Relaxed crystal structures

LiMn2Cl6 (Fdd2), relaxed in r2SCAN+U:
{"group": "Fdd2", "cell": {"a": 7.323, "b": 10.803, "c": 21.115}, "sites": [["Mn", "8a", 0, 0, 0], ["Mn", "8a", 0, 0, 0.1737], ["Li", "8a", 0, 0, 0.3455], ["Cl", "16b", 0.2229, -0.0044, 0.0947], ["Cl", "16b", 0.2531, 0.9886, 0.9248], ["Cl", "16b", -0.0234, 0.2407, 0.0015]]}

MnCl2 (P-3m1), relaxed in r2SCAN+U:
{"group": "P-3m1", "cell": {"a": 7.371, "c": 5.768}, "sites": [["Mn", "3e", 0.5, 0, 0], ["Mn", "1b", 0, 0, 0.5], ["Cl", "2d", "1/3", "2/3", 0.2311], ["Cl", "6i", 0.8318, 0.1682, 0.2516]]}

MnCl2 (P-1), relaxed in r2SCAN+U:
{"group": "P-1", "cell": {"a": 11.072, "b": 7.389, "c": 5.832, "alpha": 90.12, "beta": 90.14, "gamma": 120.06}, "sites": [["Mn", "1b", 0, 0, 0.5], ["Mn", "1c", 0, 0.5, 0], ["Mn", "2i", 0.3305, 0.0011, 0.0034], ["Mn", "2i", 0.3286, 0.493, 0.0071], ["Cl", "2i", 0.1107, 0.3356, 0.2537], ["Cl", "2i", 0.1116, 0.8321, 0.2519], ["Cl", "2i", 0.7762, 0.8319, 0.2503], ["Cl", "2i", 0.4455, 0.3344, 0.2348], ["Cl", "2i", 0.4456, 0.8344, 0.2362], ["Cl", "2i", 0.7799, 0.3359, 0.2285]]}

Mn3Cl8 (C2/m), relaxed in r2SCAN+U:
{"group": "C2/m", "cell": {"a": 11.927, "b": 7.309, "c": 5.807, "beta": 95.84}, "sites": [["Mn", "2a", 0, 0, 0], ["Mn", "4f", 0.25, 0.25, 0.5], ["Cl", "4i", 0.1597, 0, 0.7413], ["Cl", "4i", 0.3256, 0, 0.3066], ["Cl", "8j", 0.0914, 0.2544, 0.2356]]}

NiMn2Cl6 (P-1), relaxed in r2SCAN+U:
{"group": "P-1", "cell": {"a": 10.883, "b": 7.258, "c": 5.692, "alpha": 90.1, "beta": 90.56, "gamma": 120.05}, "sites": [["Ni", "1b", 0, 0, 0.5], ["Ni", "1c", 0, 0.5, 0], ["Mn", "2i", 0.326, 0.9978, 0.0036], ["Mn", "2i", 0.3237, 0.4889, 0.0086], ["Cl", "2i", 0.1032, 0.3303, 0.2551], ["Cl", "2i", 0.1043, 0.8262, 0.2528], ["Cl", "2i", 0.7828, 0.8368, 0.2673], ["Cl", "2i", 0.4464, 0.3345, 0.239], ["Cl", "2i", 0.4463, 0.8353, 0.243], ["Cl", "2i", 0.792, 0.3451, 0.2265]]}
